Relaxed structures: amorphous SiO2/HfO2 with an oxide layer of 75% Nb and 25% P

Each slab has the added oxide between SiO2 below and HfO2 above. Learned potentials melted, quenched and relaxed it. DFT then relaxed only its middle, for up to 12 steps.

A slab (Hf24Nb6O116P2Si24), relaxed in r2SCAN:
172
Lattice="10.5 0 0 0 10.5 0 0 0 30" pbc="T T F"
O 4.976 3.59 5.326
O 7.311 4.863 5.378
O 5.118 6.359 5.386
O 6.064 8.851 5.438
O 5.819 0.955 5.527
O 8.697 2.614 5.632
O 8.28 0.032 5.659
O 0.345 1.408 5.705
O 3.318 1.573 5.804
Si 5.746 4.946 5.843
O 3.46 8.271 6.041
Si 4.845 2.131 6.078
O 9.864 5.05 6.136
Si 5.002 7.804 6.116
Si 6.719 10.214 6.063
Si 9.296 1.217 6.208
Si 8.514 4.124 6.19
Si 1.825 1.175 6.382
O 1.703 10.051 6.388
O 1.164 7.209 6.593
Si 2.095 8.552 6.868
Si 0.31 5.913 7.167
O 5.679 4.941 7.475
O 5.481 2.404 7.588
O 1.847 2.175 7.67
O 7.958 3.794 7.686
O 5.318 7.782 7.716
O 6.62 9.999 7.7
O 9.252 0.925 7.838
O 1.253 4.799 7.9
Si 6.4 3.652 8.159
O 9.771 6.56 8.193
O 2.117 8.838 8.467
Si 1.799 3.466 8.649
Si 5.643 9.071 8.649
O 8.858 8.914 8.867
O 4.357 10.012 8.967
Si 9.023 0.018 9.192
O 3.222 4.04 9.288
Si 9.022 7.369 9.318
O 7.629 6.59 9.604
Si 2.929 9.6 9.639
O 6.429 3.701 9.742
O 0.954 2.831 9.899
O 10.34 0.337 10.086
O 2.37 0.539 10.082
O 5.017 6.083 10.114
O 6.085 8.534 10.088
O 7.796 0.421 10.181
Si 1.029 1.322 10.537
Si 3.855 4.979 10.471
Si 6.321 6.986 10.488
O 9.996 7.271 10.586
O 2.861 8.565 10.902
O 2.625 5.862 11.087
Si 6.179 3.551 11.33
O 4.594 3.965 11.538
Si 7.411 0.701 11.745
O 6.557 2.065 11.698
Si 2.501 7.295 11.844
O 1.124 1.502 12.146
O 6.688 6.954 12.056
O 7.152 4.457 12.226
Si 9.929 7.329 12.178
O 6.344 10.247 12.496
O 1.03 7.432 12.571
O 9.116 8.632 12.63
O 8.748 0.652 12.707
O 9.122 6.076 12.812
Si 7.497 5.857 12.96
O 3.681 7.233 12.979
O 3.913 1.33 13.516
Nb 2.121 2.053 13.664
Si 9.044 9.87 13.693
O 1.507 3.909 14.03
Nb 5.45 0.396 14.129
O 5.03 8.931 14.285
O 6.669 1.821 14.39
P 3.924 7.9 14.383
O 7.01 5.909 14.483
O 10.498 9.719 14.455
O 2.623 8.611 14.704
O 1.26 6.213 14.941
O 7.923 9.742 14.855
O 1.511 1.23 14.991
P 1.388 4.75 15.336
O 4.316 6.795 15.341
Nb 0.728 8.131 15.301
O 9.501 7.584 15.701
O 5.239 0.643 16.01
O 2.658 4.475 16.128
O 5.569 3.783 16.163
O 0.178 4.344 16.21
Hf 5.98 5.871 16.185
Nb 6.475 2.186 16.296
O 8.257 2.611 16.573
Hf 8.18 8.811 16.696
O 6.628 7.7 17.038
O 1.245 8.364 17.009
O 7.431 5.068 17.382
O 7.37 0.043 17.514
O 1.905 2.12 17.542
Hf 9.159 4.124 17.59
Hf 2.426 4.107 18.154
O 5.086 5.986 18.182
O 9.283 8.438 18.344
O 6.171 2.155 18.442
O 1.958 5.941 18.551
O 4.188 3.545 18.71
O 9.862 5.798 18.679
O 0.188 10.332 18.73
O 10.129 2.672 18.767
Hf 0.78 7.486 18.78
O 4.926 9.539 18.825
Nb 1.157 1.374 19.007
Nb 6.413 0.347 19.107
Hf 6.06 4.416 19.077
Hf 5.899 7.628 19.141
O 8.025 3.912 19.559
O 7.278 9.081 19.782
O 2.099 8.441 19.914
O 2.72 0.745 19.989
O 2.002 3.151 19.97
O 7.027 6.189 19.978
Hf 9.249 9.619 20.11
O 7.941 0.888 20.194
Hf 8.953 5.864 20.442
Hf 3.849 2.516 20.488
Hf 9.127 2.528 20.537
Hf 3.632 9.444 20.468
O 10.018 7.718 20.721
O 5.111 0.819 20.81
O 10.39 0.9 20.917
O 5.277 3.993 20.901
O 4.915 7.887 20.86
O 10.081 4.292 21.029
O 3.815 2.536 22.573
O 9.066 2.532 22.572
O 3.818 6.029 22.567
O 9.065 6.034 22.567
O 3.815 9.545 22.565
O 9.064 9.544 22.563
O 1.091 2.534 22.771
O 6.341 2.531 22.761
O 1.088 6.031 22.764
O 6.339 6.027 22.768
O 1.088 9.535 22.761
O 6.338 9.53 22.765
Hf 5.222 0.781 23.053
Hf 10.472 0.784 23.056
Hf 5.223 4.277 23.058
Hf 10.474 4.28 23.059
Hf 5.228 7.779 23.055
Hf 10.476 7.784 23.051
Hf 2.56 6.031 24.15
Hf 2.559 9.536 24.148
Hf 7.811 9.533 24.15
Hf 2.559 2.532 24.158
Hf 7.806 2.528 24.154
Hf 7.811 6.028 24.153
O 3.849 0.784 24.527
O 9.098 0.78 24.528
O 3.85 4.283 24.531
O 9.098 4.283 24.527
O 3.852 7.785 24.52
O 9.103 7.785 24.52
O 1.407 0.781 24.582
O 6.655 0.781 24.579
O 1.41 4.285 24.585
O 6.658 4.276 24.583
O 1.413 7.783 24.573
O 6.664 7.779 24.579

A slab (Hf24Nb6O116P2Si24), relaxed in r2SCAN:
172
Lattice="10.5 0 0 0 10.5 0 0 0 31" pbc="T T F"
O 4.485 0.013 5.258
O 4.401 7.62 5.321
O 4.502 2.638 5.804
O 2.312 8.982 5.898
Si 3.951 9.093 5.857
O 3.802 5.15 6
Si 5.057 1.201 6.255
O 6.688 1.162 6.42
O 2.048 3.235 6.632
Si 3.596 3.694 6.649
Si 4.222 6.594 6.601
O 0.42 6.954 7.035
Si 1.615 8.083 7.107
O 8.996 0.065 7.307
O 10.227 4.294 7.258
O 5.656 6.439 7.344
O 4.698 9.013 7.321
O 8.428 6.353 7.533
O 2.917 7.122 7.516
Si 7.608 0.792 7.736
Si 0.862 3.185 7.733
O 4.47 0.941 7.772
Si 9.959 5.845 7.774
O 0.477 1.61 7.915
O 0.916 9.347 7.908
Si 10.395 0.1 8.169
O 4.059 3.789 8.196
Si 6.963 6.134 8.236
O 6.933 4.547 8.527
Si 5.059 10.08 8.469
O 8.03 2.126 8.607
O 6.671 10.283 8.635
O 1.39 3.783 9.159
Si 7.155 3.221 9.405
O 10.31 5.881 9.353
Si 4.21 3.075 9.64
O 6.89 6.957 9.61
O 10.098 10.495 9.741
O 5.74 2.548 9.757
O 3.233 1.821 9.945
O 4.39 9.982 9.962
Si 0.824 4.921 10.18
O 8.852 8.352 10.505
O 7.939 3.545 10.77
O 2.028 5.766 10.805
Si 3.613 0.594 10.915
O 3.994 4.069 10.875
Si 9.97 9.412 10.918
Si 7.696 7.338 10.961
O 0.798 8.529 11.281
O 10.417 4.293 11.376
O 4.555 6.515 11.438
O 2.283 0.008 11.591
Si 3.422 5.408 11.55
O 8.35 5.998 11.65
Si 8.844 4.478 11.684
O 6.769 8.052 12.037
O 4.466 1.165 12.201
O 9.578 10.354 12.195
Si 1.868 9.133 12.367
O 3.184 8.371 12.816
Hf 5.057 7.703 12.952
O 3.069 5.133 13.13
O 8.65 3.851 13.215
O 6.602 1.404 13.562
O 0.945 9.381 13.697
Si 10.167 10.361 13.699
O 2.532 2.504 13.805
Nb 4.362 1.755 14.005
O 0.145 1.301 14.246
O 5.711 9.286 14.231
O 5.129 6.248 14.293
Si 4.033 5.076 14.428
O 4.732 3.601 14.57
O 0.276 3.764 14.581
P 9.273 4.078 14.594
O 8.856 9.96 14.599
Nb 6.872 0.1 14.725
O 3.301 0.295 14.663
Si 1.223 2.394 14.712
O 9.263 5.61 14.816
O 5.392 1.044 15.682
O 8.473 3.346 15.651
O 8.074 7.805 15.702
O 3.058 5.424 15.77
Si 8.945 6.52 16.13
O 1.621 2.381 16.294
Nb 3.815 9.976 16.331
O 0.341 9.635 16.381
O 2.719 8.53 16.602
O 7.853 0.283 16.653
Nb 9.094 9.249 16.658
O 10.243 7.233 16.756
O 5.449 9.287 17.071
O 8.078 5.602 17.159
O 4.886 6.246 17.218
P 3.521 5.578 17.266
O 3.245 0.622 17.616
Hf 7.606 3.506 17.606
O 3.607 4.142 17.819
Hf 1.166 8.308 17.921
Nb 2.162 2.604 18.115
Hf 6.451 0.134 18.188
O 6.19 2.178 18.224
O 2.529 6.379 18.169
Hf 6.6 6.828 18.232
O 7.79 8.5 18.171
O 8.937 2.528 18.494
O 0.996 3.968 18.613
O 10.004 9.514 18.578
O 6.429 4.692 18.866
O 1.217 1.256 19.102
O 0.01 7.105 19.287
O 3.561 2.275 19.47
O 2.447 8.974 19.572
O 5.076 10.321 19.618
Hf 9.732 1.067 19.724
O 5.341 7.368 19.707
O 7.811 10.457 19.738
O 7.798 6.681 19.944
Hf 5.397 3.225 19.997
Nb 0.664 5.346 20.038
Hf 3.086 0.393 20.201
Hf 8.984 8.418 20.151
Hf 3.459 7.347 20.505
O 6.502 1.837 20.983
O 4.309 5.419 20.984
O 1.673 6.61 21.044
O 9.842 2.313 21.141
O 10.052 10.018 21.102
O 9.82 5.241 21.157
Hf 6.335 6.06 21.177
O 1.717 4.071 21.334
Hf 6.296 10.368 21.295
O 6.628 4.182 21.457
O 7.357 8.682 21.74
O 1.957 1.034 21.758
O 4.398 2.836 21.8
O 4.33 0.094 21.936
O 9.723 7.79 22.14
O 3.874 7.977 22.274
Hf 0.69 2.672 22.523
Hf 3.381 4.352 22.7
Hf 6.119 2.678 22.96
Hf 0.373 6.203 22.979
Hf 0.191 9.648 23.022
O 6.912 0.59 23.149
O 6.712 6.478 23.056
O 2.367 5.961 23.294
Hf 3.271 0.869 23.529
O 10.461 4.294 23.575
Hf 8.133 7.913 23.61
O 10.419 1.126 23.672
O 2.519 2.798 23.701
O 5.153 4.421 23.803
O 1.986 9.925 23.833
O 7.941 3.001 23.867
O 0.899 7.835 24.081
Hf 2.99 7.993 24.084
O 9.075 9.592 24.228
O 9.197 6.335 24.317
O 4.987 1.612 24.353
Hf 8.709 1.25 24.787
Hf 5.794 6.135 24.826
O 4.107 9.726 24.785
Hf 6.027 10.177 24.766
O 6.592 8.205 24.937
Hf 8.833 4.377 25.002
O 4.04 6.866 25.328
O 7.179 5.136 25.8
O 9.431 2.722 25.906
O 7.267 0.558 25.957

A slab (Hf24Nb6O116P2Si24), relaxed in r2SCAN:
172
Lattice="10.5 0 0 0 10.5 0 0 0 30" pbc="T T F"
O 0.985 2.749 5.235
O 1.237 5.369 5.362
O 4.037 5.784 5.433
O 2.121 0.061 5.609
O 10.129 0.573 5.61
O 2.299 7.861 5.587
O 9.185 4.072 5.818
Si 1.067 1.28 5.944
Si 0.334 4.105 5.932
O 6.572 4.59 5.921
Si 2.515 6.272 5.91
O 8.583 8.67 5.914
O 7.373 2.01 5.997
O 6.233 7.219 5.981
Si 5.492 5.781 6.247
Si 7.741 3.559 6.449
Si 1.964 9.177 6.484
Si 9.562 9.841 6.522
O 6.373 9.893 6.454
Si 7.108 8.425 6.613
Si 7.122 0.737 7.012
O 0.416 9.106 7.034
O 8.574 0.166 7.539
O 1.441 1.63 7.513
O 0.587 4.054 7.533
O 2.531 6.176 7.527
O 5.068 5.57 7.807
O 2.905 9.26 7.81
O 7.752 3.458 8.104
O 3.155 3.699 8.078
Si 1.657 3.068 8.249
O 7.347 8.009 8.173
O 6.284 1.317 8.269
Si 3.575 5.255 8.362
Si 7.115 2.426 9.151
Si 2.925 9.087 9.399
Si 7.971 8.267 9.671
O 1.14 2.788 9.757
O 9.499 7.696 9.809
O 4.441 8.637 9.778
O 8.389 1.793 9.872
O 1.721 8.031 9.872
O 2.803 0.118 9.972
O 3.5 5.48 9.956
O 8.194 9.765 10.25
O 6.302 3.105 10.345
O 6.791 7.586 10.551
Si 0.371 7.525 10.67
Si 8.542 0.656 10.99
Si 5.353 8.166 11.048
Si 0.685 2.216 11.212
O 0.215 5.992 11.211
O 10.121 0.95 11.348
O 5.805 5.285 11.357
Si 4.235 5.633 11.393
Si 3.11 0.595 11.493
O 8.322 4.588 11.541
Si 6.787 4.048 11.59
O 4.321 7.181 11.813
O 4.624 1.03 11.872
O 2.08 1.746 11.905
O 0.112 3.471 12.029
O 0.466 8.495 12.018
Si 9.847 4.887 12.082
O 5.768 9.284 12.096
O 7.39 0.821 12.163
O 2.719 9.678 12.243
Si 5.896 0.283 12.615
O 3.587 4.741 12.575
O 6.317 3.37 13.001
P 1.482 9.134 13.017
O 9.812 5.346 13.634
O 0.82 10.292 13.759
Nb 4.839 4.222 13.96
O 2.011 8.219 14.084
O 5.574 0.255 14.21
O 5.601 5.66 14.749
O 3.878 3.351 15.182
O 7.643 9.649 15.225
Nb 10.495 4.731 15.346
O 10.113 8.159 15.32
O 10.262 2.911 15.421
Si 6.048 9.786 15.448
O 1.758 4.958 15.578
Nb 1.33 9.568 15.654
O 5.351 8.412 15.831
O 2.687 0.163 16.303
O 7.68 7.204 16.343
O 10.389 0.008 16.393
Nb 8.806 8.629 16.425
O 3.673 6.458 16.617
O 7.706 2.706 16.734
Hf 5.786 6.494 16.673
O 1.689 8.097 16.704
O 5.84 0.259 16.876
Hf 9.421 1.782 16.86
O 9.777 5.247 16.957
Hf 3.142 4.442 17.056
O 5.137 4.49 17.081
O 8.268 0.042 17.501
O 2.021 3.189 18.012
Nb 2.852 7.451 18.047
P 6.851 0.074 18.076
Hf 6.408 3.349 18.121
O 7.134 5.353 18.096
Hf 3.364 0.594 18.21
O 9.215 8.283 18.403
O 3.781 9.083 18.45
O 4.541 2.228 18.473
O 9.959 2.512 18.57
O 6.556 9.295 18.805
Hf 9.289 4.803 18.874
O 2.759 5.69 18.876
O 5.217 7.016 18.869
O 6.832 1.312 18.967
O 1.305 7.737 19.115
O 1.803 0.828 19.262
O 7.948 3.561 19.578
Hf 1.323 2.671 19.845
O 5.46 4.143 19.956
O 0.493 4.843 19.972
Hf 6.445 5.85 19.976
O 8.456 6.261 19.984
O 4.496 0.201 20.13
Nb 8.744 8.331 20.171
Hf 4.89 8.731 20.228
O 8.71 10.195 20.352
Hf 8.491 1.692 20.606
Hf 4.846 2.167 20.573
Hf 1.521 6.513 20.593
O 3.029 2.79 21.04
O 3.308 7.706 20.995
O 6.709 7.879 20.955
O 10.224 2.462 21.125
O 10.296 7.779 21.091
O 6.712 2.243 21.267
O 1.459 1.233 22.77
O 4.968 1.237 22.768
O 8.469 1.236 22.763
O 1.457 6.485 22.772
O 4.966 6.49 22.768
O 8.464 6.489 22.774
O 1.462 3.757 22.97
O 4.965 3.761 22.96
O 8.463 3.764 22.961
O 1.472 9.01 22.967
O 4.971 9.013 22.958
O 8.474 9.011 22.966
Hf 6.716 2.645 23.249
Hf 3.215 2.646 23.255
Hf 10.211 2.643 23.253
Hf 3.221 7.896 23.253
Hf 6.721 7.896 23.254
Hf 10.221 7.894 23.26
Hf 4.966 5.23 24.349
Hf 4.974 10.479 24.35
Hf 1.463 5.229 24.355
Hf 8.463 5.229 24.355
Hf 1.472 10.479 24.355
Hf 8.474 10.482 24.351
O 3.217 1.27 24.723
O 6.725 1.27 24.718
O 10.215 1.268 24.724
O 3.213 6.52 24.721
O 6.712 6.522 24.727
O 10.215 6.518 24.732
O 3.217 4.081 24.78
O 6.713 4.08 24.778
O 10.209 4.077 24.782
O 3.227 9.329 24.782
O 6.72 9.329 24.779
O 10.226 9.326 24.787

A slab (Hf24Nb6O116P2Si24), relaxed in r2SCAN:
172
Lattice="10.5 0 0 0 10.5 0 0 0 30" pbc="T T F"
O 5.09 1.649 5.398
O 2.459 2.173 5.414
O 3.092 10.142 5.381
O 7.808 2.2 5.663
O 2.63 7.328 5.688
Si 3.602 1.123 5.884
O 6.095 4.151 5.925
O 10.441 2.784 5.978
O 9.418 0.23 6.142
Si 6.279 2.517 6.115
O 2.141 4.635 6.072
O 0.182 6.115 6.134
Si 3.26 8.761 6.231
Si 1.507 3.139 6.311
Si 9.194 1.832 6.44
Si 1.749 6.162 6.464
O 4.846 8.746 6.455
O 8.343 5.433 6.571
O 9.32 8.074 6.698
Si 6.777 5.261 6.915
O 6.265 6.781 6.87
O 7.219 9.412 6.993
Si 9.443 6.507 7.07
Si 8.832 9.543 7.094
Si 6.088 8.315 7.361
O 3.617 1.126 7.514
O 6.202 2.205 7.714
O 2.619 8.9 7.709
O 1.699 2.822 7.905
O 8.988 1.961 8.065
O 1.749 6.509 8.071
O 6.53 4.688 8.415
Si 3.077 2.262 8.541
O 4.138 3.494 8.642
O 9.324 9.931 8.593
O 9.465 6.393 8.701
Si 5.746 3.326 8.792
Si 2.61 7.685 8.783
O 5.972 8.357 8.993
O 3.969 6.852 9.097
Si 9.209 0.911 9.279
O 2.88 1.601 9.963
Si 5.181 7.367 10.009
O 10.479 1.434 10.14
O 2.188 8.361 10.203
O 7.991 0.835 10.338
O 6.047 2.77 10.252
Si 9.386 6.354 10.336
O 5.891 6.053 10.531
O 8.285 5.241 10.818
O 8.913 7.822 10.871
O 0.207 6.028 11.275
O 4.591 8.113 11.307
Si 3.036 1.333 11.531
Si 3.116 8.728 11.504
Si 6.891 5.477 11.632
Si 0.144 1.979 11.665
O 3.422 10.287 11.73
Si 5.75 2.706 11.835
O 0.192 3.577 11.796
Si 7.98 0.779 11.963
O 4.194 2.32 12.125
O 1.588 1.51 12.194
Si 9.163 8.676 12.222
O 0.078 9.508 12.181
O 6.238 4.169 12.344
O 7.95 9.724 12.423
O 6.668 1.548 12.49
O 9.342 1.491 12.508
Si 0.167 4.985 12.553
O 7.101 6.615 12.765
O 2.36 8.124 12.822
O 9.369 5.161 13.498
O 1.476 5.145 13.602
O 9.55 7.82 13.582
Nb 0.973 8.961 13.797
O 1.97 10.38 14.293
Nb 8.099 6.362 14.373
O 1.931 2.855 14.453
P 1.87 4.319 14.903
O 9.765 9.977 14.979
O 7.003 5.138 15.115
O 3.294 4.702 15.413
O 7.469 7.95 15.468
O 1.028 8.042 15.571
Hf 2.453 1.295 15.665
O 4.327 1.832 15.714
O 8.165 1.317 15.876
O 0.875 4.504 16.025
P 9.48 0.566 16.057
O 0.211 1.525 16.143
O 9.128 6.212 16.211
O 4.075 7.886 16.536
Hf 9.467 8.239 16.509
O 6.333 3.322 16.837
Hf 4.277 3.518 16.816
O 6.102 10.106 16.863
Hf 7.764 4.862 17.021
O 2.437 10.21 17.009
Hf 6.105 8.057 17.074
Nb 2.383 8.423 17.065
Nb 6.524 1.346 17.273
O 2.369 2.671 17.257
O 9.242 3.524 17.259
O 9.412 10.192 17.309
Nb 0.438 3.04 17.704
O 6.143 6.02 17.701
O 0.459 8.031 17.999
O 8.054 8.086 17.982
O 4.909 1.815 18.327
O 4.075 4.514 18.6
O 7.673 1.399 18.666
O 0.03 1.752 18.936
O 2.738 8.149 18.928
O 0.734 4.496 19.122
O 7.944 4.914 19.094
O 5.766 8.443 19.086
Hf 5.901 5.203 19.692
Nb 0.628 8.359 19.946
Hf 7.861 8.379 19.941
Hf 2.702 5.021 19.972
O 9.625 9.6 19.956
Hf 8.965 1.153 20.196
O 9.497 7.036 20.24
Hf 4.484 1.89 20.298
Hf 9.555 4.929 20.27
Hf 4.233 8.502 20.309
O 6.01 3.268 20.444
O 4.223 6.316 20.364
O 4.245 10.434 20.416
O 2.841 3.129 20.602
O 1.541 6.637 20.614
O 1.623 9.765 20.587
O 6.901 6.691 20.659
O 7.329 10.234 20.656
O 9.066 3.076 20.752
O 0.264 1.408 22.189
O 5.514 1.403 22.201
O 0.259 4.903 22.189
O 5.509 4.898 22.203
O 0.262 8.405 22.191
O 5.511 8.394 22.202
O 2.793 1.402 22.385
O 8.042 1.401 22.395
O 2.789 4.907 22.387
O 8.036 4.898 22.403
O 2.791 8.405 22.387
O 8.039 8.4 22.398
Hf 6.925 3.148 22.689
Hf 1.676 3.154 22.668
Hf 6.925 6.649 22.689
Hf 1.675 6.655 22.671
Hf 6.928 10.15 22.685
Hf 1.676 10.155 22.671
Hf 4.259 1.401 23.782
Hf 9.517 1.401 23.78
Hf 4.258 4.902 23.783
Hf 9.517 4.899 23.781
Hf 4.258 8.401 23.783
Hf 9.515 8.401 23.781
O 0.312 3.154 24.147
O 0.311 6.652 24.148
O 0.31 10.156 24.146
O 5.555 3.148 24.162
O 8.37 3.148 24.215
O 3.112 3.153 24.198
O 5.556 6.646 24.162
O 3.112 6.655 24.202
O 8.371 6.652 24.211
O 3.112 10.153 24.205
O 5.554 10.15 24.152
O 8.369 10.152 24.211

A slab (Hf24Nb6O116P2Si24), relaxed in r2SCAN:
172
Lattice="10.5 0 0 0 10.5 0 0 0 30" pbc="T T F"
O 4.387 8.602 5.259
O 2.157 7.042 5.399
O 7.006 9.18 5.424
O 1.742 9.541 5.477
O 4.971 0.527 5.67
O 9.665 8.575 5.687
Si 2.89 8.423 5.835
Si 5.517 9.542 5.976
O 5.868 2.868 6.114
O 2.182 4.626 6.139
O 10.315 5.756 6.079
O 10.125 0.453 6.207
O 7.888 6.806 6.183
O 8.047 4.34 6.284
Si 8.16 8.385 6.258
Si 0.329 9.527 6.297
O 3.144 2.26 6.422
Si 1.388 6 6.377
Si 4.702 1.822 6.581
O 0.4 2.81 6.598
Si 8.85 5.644 6.748
Si 1.938 3.24 6.902
Si 7.188 3.207 7.005
Si 9.874 1.693 7.179
O 8.286 2.009 7.161
O 3.113 8.473 7.452
O 5.635 9.435 7.589
O 0.643 9.047 7.835
O 1.496 6.551 7.908
O 8.072 8.752 7.852
O 4.987 1.571 8.173
O 8.966 5.626 8.371
Si 1.843 8.073 8.376
O 1.97 3.516 8.487
O 6.578 3.609 8.475
O 10.328 1.296 8.664
Si 6.776 9.222 8.716
O 6.986 0.258 9.12
Si 5.601 2.6 9.301
O 4.353 3.472 9.827
Si 2.782 3.772 9.874
Si 9.32 5.603 9.921
O 2.102 7.93 9.964
O 6.389 8.361 10.03
Si 10.01 0.646 10.121
O 9.182 4.032 10.267
O 0.283 6.107 10.259
O 8.884 10.059 10.346
O 2.705 5.298 10.428
Si 7.446 0.681 10.612
O 6.452 2.048 10.567
Si 1.732 6.538 10.774
O 0.883 0.453 10.884
O 2.09 2.752 10.915
O 8.401 6.38 10.999
O 8.916 1.701 11.088
Si 8.991 3.26 11.63
Si 6.256 8.78 11.612
Si 1.998 1.332 11.677
O 3.35 0.525 11.834
O 6.725 10.333 11.797
O 4.767 8.566 12.146
O 7.618 3.664 12.398
O 1.708 6.825 12.367
Si 8.605 7.149 12.413
O 9.926 8.068 12.512
O 10.171 3.524 12.648
O 7.232 7.943 12.595
O 5.189 3.532 12.969
O 1.42 1.672 13.17
O 2.154 4.181 13.27
Si 0.833 7.855 13.317
Hf 3.591 9.642 13.258
O 1.697 9.2 13.377
Si 0.911 3.136 13.615
P 6.618 3.519 13.55
O 8.77 6.139 13.704
O 4.565 6.132 13.791
Nb 3.781 4.496 14.078
O 6.877 2.193 14.301
O 4.433 0.479 14.493
O 6.708 4.655 14.537
O 0.57 7.311 14.826
O 0.558 3.302 15.128
O 4.009 8.548 15.07
O 4.221 3.166 15.436
Nb 5.324 1.69 15.466
Nb 8.096 5.96 15.456
Nb 4.602 6.974 15.619
O 6.48 6.989 15.613
O 3.237 5.435 15.693
O 8.67 4.468 16.329
O 0.047 9.55 16.394
O 9.58 1.458 16.624
O 8.87 7.12 16.771
Nb 0.506 7.617 16.782
Hf 10.41 3.516 16.989
O 2.285 7.48 17.052
P 10.494 0.365 17.205
O 5.532 1.244 17.157
O 0.544 5.648 17.286
O 1.407 0.891 17.383
O 4.688 6.44 17.518
O 1.869 3.586 17.555
Hf 2.587 5.447 17.685
O 9.887 0 18.602
O 0.003 8.005 18.704
O 10.374 2.68 18.835
O 3.949 3.283 18.873
Hf 8.621 7.207 18.949
O 6.753 7.989 18.923
O 7.113 2.933 18.992
O 7.1 0.401 19.066
O 3.579 0.779 19.088
Hf 2.042 2.102 19.061
O 3.782 8.55 19.103
Hf 5.411 1.628 19.289
Nb 4.963 7.173 19.394
Hf 8.732 1.641 19.505
O 8.398 5.438 19.532
O 3.123 5.927 19.558
O 1.483 0.387 20.316
O 5.53 5.525 20.338
Hf 7.193 4.209 20.534
Hf 0.094 9.436 20.471
Hf 3.773 4.279 20.593
Hf 7.02 9.575 20.572
Hf 3.316 9.844 20.564
O 5.293 0.196 20.788
O 2.149 3.071 20.842
O 8.766 8.139 20.773
O 8.859 0.161 20.887
O 5.397 2.971 21
O 5.391 8.13 21.046
O 1.798 8.442 21.029
O 8.653 2.908 21.051
O 0.088 4.17 22.666
O 3.588 4.171 22.668
O 7.09 4.168 22.667
O 0.096 9.422 22.662
O 3.595 9.416 22.663
O 7.09 9.42 22.665
O 0.089 1.645 22.86
O 3.591 1.643 22.853
O 7.087 1.642 22.858
O 0.085 6.894 22.861
O 3.589 6.892 22.863
O 7.093 6.89 22.855
Hf 1.84 2.76 23.146
Hf 5.338 2.762 23.148
Hf 8.838 2.76 23.148
Hf 1.838 8.008 23.146
Hf 5.342 8.008 23.147
Hf 8.839 8.01 23.146
Hf 0.091 0.173 24.246
Hf 3.592 0.172 24.244
Hf 7.088 0.175 24.249
Hf 0.084 5.423 24.251
Hf 3.586 5.422 24.253
Hf 7.089 5.424 24.25
O 1.837 4.126 24.622
O 5.336 4.13 24.623
O 8.837 4.13 24.622
O 1.844 9.377 24.617
O 5.343 9.38 24.619
O 8.843 9.383 24.614
O 1.843 1.318 24.669
O 5.337 1.323 24.676
O 8.837 1.323 24.675
O 1.833 6.569 24.675
O 5.342 6.571 24.674
O 8.835 6.574 24.681
